Relaxed structures: ScMoC2

Films of ScMoC2 with (11-20) faces were cut to different thicknesses. Each has the bulk's composition, and bare surfaces. Indices refer to the conventional cell of the ordered crystal (P63/mmc). The in-plane lattice was held at the bulk's, and all atoms relaxed.

ScMoC2 (P63/mmc), relaxed in r2SCAN:
{"group": "P6_3/mmc", "cell": {"a": 3.124, "c": 10.488}, "sites": [["C", "4f", "1/3", "2/3", 0.6347], ["Mo", "2c", "1/3", "2/3", 0.25], ["Sc", "2a", 0, 0, 0]]}

ScMoC2 (P63/mmc), relaxed in r2SCAN+rVV10:
{"group": "P6_3/mmc", "cell": {"a": 3.117, "c": 10.473}, "sites": [["C", "4f", "1/3", "2/3", 0.6345], ["Mo", "2c", "1/3", "2/3", 0.25], ["Sc", "2a", 0, 0, 0]]}

The (11-20) surface of ScMoC2 (P63/mmc), 4.7 Å film, relaxed in r2SCAN:
24
Lattice="10.4884 0 0 0 5.4101 0 0 0 16.1041" pbc="T T F"
C 1.943 1.453 6.048
C 3.301 1.453 6.048
C 7.187 3.957 6.048
C 8.545 3.957 6.048
Sc 0 2.705 6.427
Sc 5.244 2.705 6.427
Mo 7.866 0.562 6.922
Mo 2.622 4.848 6.922
Sc 0 0 8.052
Sc 5.244 0 8.052
C 6.448 1.8 8.052
C 9.284 1.8 8.052
Mo 2.622 2.157 8.052
Mo 7.866 3.253 8.052
C 1.204 3.611 8.052
C 4.04 3.611 8.052
Mo 7.866 0.562 9.182
Mo 2.622 4.848 9.182
Sc 0 2.705 9.678
Sc 5.244 2.705 9.678
C 1.943 1.453 10.056
C 3.301 1.453 10.056
C 7.187 3.957 10.056
C 8.545 3.957 10.056

The (11-20) surface of ScMoC2 (P63/mmc), 4.7 Å film, relaxed in PBEsol:
24
Lattice="10.3881 0 0 0 5.3757 0 0 0 16.1041" pbc="T T F"
C 1.909 1.37 6.096
C 3.285 1.37 6.096
C 7.103 4.006 6.096
C 8.48 4.006 6.096
Sc 0 2.688 6.442
Sc 5.194 2.688 6.442
Mo 7.791 0.61 6.917
Mo 2.597 4.766 6.917
Sc 0 0 8.052
Sc 5.194 0 8.052
C 6.388 1.803 8.052
C 9.195 1.803 8.052
Mo 2.597 2.096 8.052
Mo 7.791 3.279 8.052
C 1.193 3.573 8.052
C 4.001 3.573 8.052
Mo 7.791 0.61 9.187
Mo 2.597 4.766 9.187
Sc 0 2.688 9.662
Sc 5.194 2.688 9.662
C 1.909 1.37 10.008
C 3.285 1.37 10.008
C 7.103 4.006 10.008
C 8.48 4.006 10.008

The (11-20) surface of ScMoC2 (P63/mmc), 4.7 Å film, relaxed in r2SCAN+rVV10:
24
Lattice="10.4723 0 0 0 5.3996 0 0 0 16.1041" pbc="T T F"
C 1.938 1.443 6.05
C 3.298 1.443 6.05
C 7.174 3.956 6.05
C 8.534 3.956 6.05
Sc 0 2.7 6.425
Sc 5.236 2.7 6.425
Mo 7.854 0.569 6.921
Mo 2.618 4.83 6.921
Sc 0 0 8.052
Sc 5.236 0 8.052
C 6.439 1.8 8.052
C 9.27 1.8 8.052
Mo 2.618 2.143 8.052
Mo 7.854 3.256 8.052
C 1.202 3.6 8.052
C 4.034 3.6 8.052
Mo 7.854 0.569 9.183
Mo 2.618 4.83 9.183
Sc 0 2.7 9.679
Sc 5.236 2.7 9.679
C 1.938 1.443 10.054
C 3.298 1.443 10.054
C 7.174 3.956 10.054
C 8.534 3.956 10.054

The (11-20) surface of ScMoC2 (P63/mmc), 6.2 Å film, relaxed in r2SCAN:
32
Lattice="10.4884 0 0 0 5.4101 0 0 0 17.6562" pbc="T T F"
C 1.878 1.007 6.494
C 3.366 1.007 6.494
Sc 0 2.705 6.503
Sc 5.244 2.705 6.503
C 7.122 4.403 6.494
C 8.611 4.403 6.494
Mo 7.866 0.906 6.602
Mo 2.622 4.504 6.602
Sc 0 0 7.965
Sc 5.244 0 7.965
C 6.554 1.775 7.991
C 9.178 1.775 7.991
C 1.31 3.635 7.991
C 3.934 3.635 7.991
Mo 2.622 1.977 8.235
Mo 7.866 3.433 8.235
Mo 7.866 0.728 9.421
Mo 2.622 4.682 9.421
C 1.31 0.93 9.665
C 3.934 0.93 9.665
Sc 0 2.705 9.691
Sc 5.244 2.705 9.691
C 6.554 4.48 9.665
C 9.178 4.48 9.665
Mo 2.622 1.799 11.054
Mo 7.866 3.611 11.054
Sc 0 0 11.153
Sc 5.244 0 11.153
C 7.122 1.698 11.162
C 8.611 1.698 11.162
C 1.878 3.712 11.162
C 3.366 3.712 11.162

The (11-20) surface of ScMoC2 (P63/mmc), 6.2 Å film, relaxed in PBEsol:
32
Lattice="10.3881 0 0 0 5.3757 0 0 0 17.6562" pbc="T T F"
C 1.852 0.982 6.508
C 3.342 0.982 6.508
Sc 0 2.688 6.518
Sc 5.194 2.688 6.518
C 7.046 4.394 6.508
C 8.536 4.394 6.508
Mo 7.791 0.927 6.613
Mo 2.597 4.449 6.613
Sc 0 0 7.957
Sc 5.194 0 7.957
C 6.492 1.77 8.007
C 9.09 1.77 8.007
C 1.298 3.606 8.007
C 3.896 3.606 8.007
Mo 2.597 1.953 8.237
Mo 7.791 3.422 8.237
Mo 7.791 0.734 9.42
Mo 2.597 4.641 9.42
C 1.298 0.918 9.649
C 3.896 0.918 9.649
C 6.492 4.458 9.649
C 9.09 4.458 9.649
Sc 0 2.688 9.699
Sc 5.194 2.688 9.699
Mo 2.597 1.761 11.043
Mo 7.791 3.614 11.043
Sc 0 0 11.138
Sc 5.194 0 11.138
C 7.046 1.706 11.148
C 8.536 1.706 11.148
C 1.852 3.67 11.148
C 3.342 3.67 11.148

The (11-20) surface of ScMoC2 (P63/mmc), 6.2 Å film, relaxed in r2SCAN+rVV10:
32
Lattice="10.4723 0 0 0 5.3996 0 0 0 17.6562" pbc="T T F"
C 1.873 1.003 6.495
C 3.363 1.003 6.495
Sc 0 2.7 6.5
Sc 5.236 2.7 6.5
C 7.109 4.397 6.495
C 8.599 4.397 6.495
Mo 7.854 0.909 6.602
Mo 2.618 4.49 6.602
Sc 0 0 7.964
Sc 5.236 0 7.964
C 6.543 1.774 7.993
C 9.165 1.774 7.993
C 1.307 3.626 7.993
C 3.929 3.626 7.993
Mo 2.618 1.969 8.237
Mo 7.854 3.431 8.237
Mo 7.854 0.731 9.419
Mo 2.618 4.668 9.419
C 1.307 0.926 9.663
C 3.929 0.926 9.663
Sc 0 2.7 9.692
Sc 5.236 2.7 9.692
C 6.543 4.474 9.663
C 9.165 4.474 9.663
Mo 2.618 1.791 11.054
Mo 7.854 3.609 11.054
Sc 0 0 11.156
Sc 5.236 0 11.156
C 7.109 1.697 11.161
C 8.599 1.697 11.161
C 1.873 3.702 11.161
C 3.363 3.702 11.161

The (11-20) surface of ScMoC2 (P63/mmc), 7.8 Å film, relaxed in r2SCAN:
40
Lattice="10.4884 0 0 0 5.4101 0 0 0 19.2082" pbc="T T F"
C 1.86 1 6.46
C 3.384 1 6.46
Sc 0 2.705 6.486
Sc 5.244 2.705 6.486
C 7.104 4.41 6.46
C 8.628 4.41 6.46
Mo 7.866 0.896 6.61
Mo 2.622 4.514 6.61
Sc 0 0 7.989
Sc 5.244 0 7.989
C 6.586 1.782 7.979
C 9.146 1.782 7.979
C 1.342 3.628 7.979
C 3.902 3.628 7.979
Mo 2.622 1.903 8.185
Mo 7.866 3.507 8.185
C 1.335 0.906 9.604
C 3.91 0.906 9.604
Mo 7.866 0.863 9.604
Sc 0 2.705 9.604
Sc 5.244 2.705 9.604
Mo 2.622 4.547 9.604
C 6.579 4.504 9.604
C 9.154 4.504 9.604
Mo 2.622 1.903 11.023
Mo 7.866 3.507 11.023
Sc 0 0 11.219
Sc 5.244 0 11.219
C 6.586 1.782 11.23
C 9.146 1.782 11.23
C 1.342 3.628 11.23
C 3.902 3.628 11.23
Mo 7.866 0.896 12.598
Mo 2.622 4.514 12.598
C 1.86 1 12.748
C 3.384 1 12.748
Sc 0 2.705 12.722
Sc 5.244 2.705 12.722
C 7.104 4.41 12.748
C 8.628 4.41 12.748

The (11-20) surface of ScMoC2 (P63/mmc), 7.8 Å film, relaxed in PBEsol:
40
Lattice="10.3881 0 0 0 5.3757 0 0 0 19.2082" pbc="T T F"
C 1.834 0.981 6.476
C 3.36 0.981 6.476
Sc 0 2.688 6.512
Sc 5.194 2.688 6.512
C 7.028 4.395 6.476
C 8.554 4.395 6.476
Mo 7.791 0.91 6.626
Mo 2.597 4.466 6.626
Sc 0 0 7.987
Sc 5.194 0 7.987
C 6.526 1.773 8.004
C 9.056 1.773 8.004
C 1.332 3.603 8.004
C 3.862 3.603 8.004
Mo 2.597 1.889 8.192
Mo 7.791 3.487 8.192
C 1.321 0.895 9.604
C 3.873 0.895 9.604
Mo 7.791 0.856 9.604
Sc 0 2.688 9.604
Sc 5.194 2.688 9.604
Mo 2.597 4.52 9.604
C 6.515 4.481 9.604
C 9.067 4.481 9.604
Mo 2.597 1.889 11.017
Mo 7.791 3.487 11.017
Sc 0 0 11.222
Sc 5.194 0 11.222
C 6.526 1.773 11.204
C 9.056 1.773 11.204
C 1.332 3.603 11.204
C 3.862 3.603 11.204
Mo 7.791 0.91 12.582
Mo 2.597 4.466 12.582
C 1.834 0.981 12.733
C 3.36 0.981 12.733
Sc 0 2.688 12.696
Sc 5.194 2.688 12.696
C 7.028 4.395 12.733
C 8.554 4.395 12.733

The (11-20) surface of ScMoC2 (P63/mmc), 7.8 Å film, relaxed in r2SCAN+rVV10:
40
Lattice="10.4723 0 0 0 5.3996 0 0 0 19.2082" pbc="T T F"
C 1.855 0.998 6.462
C 3.381 0.998 6.462
Sc 0 2.7 6.485
Sc 5.236 2.7 6.485
C 7.091 4.402 6.462
C 8.617 4.402 6.462
Mo 7.854 0.897 6.613
Mo 2.618 4.502 6.613
Sc 0 0 7.988
Sc 5.236 0 7.988
C 6.575 1.78 7.982
C 9.133 1.78 7.982
C 1.339 3.619 7.982
C 3.897 3.619 7.982
Mo 2.618 1.897 8.189
Mo 7.854 3.503 8.189
C 1.33 0.902 9.604
C 3.906 0.902 9.604
Mo 7.854 0.864 9.604
Sc 0 2.7 9.604
Sc 5.236 2.7 9.604
Mo 2.618 4.536 9.604
C 6.566 4.498 9.604
C 9.143 4.498 9.604
Mo 2.618 1.897 11.019
Mo 7.854 3.503 11.019
Sc 0 0 11.221
Sc 5.236 0 11.221
C 6.575 1.78 11.227
C 9.133 1.78 11.227
C 1.339 3.619 11.227
C 3.897 3.619 11.227
Mo 7.854 0.897 12.595
Mo 2.618 4.502 12.595
C 1.855 0.998 12.746
C 3.381 0.998 12.746
Sc 0 2.7 12.724
Sc 5.236 2.7 12.724
C 7.091 4.402 12.746
C 8.617 4.402 12.746
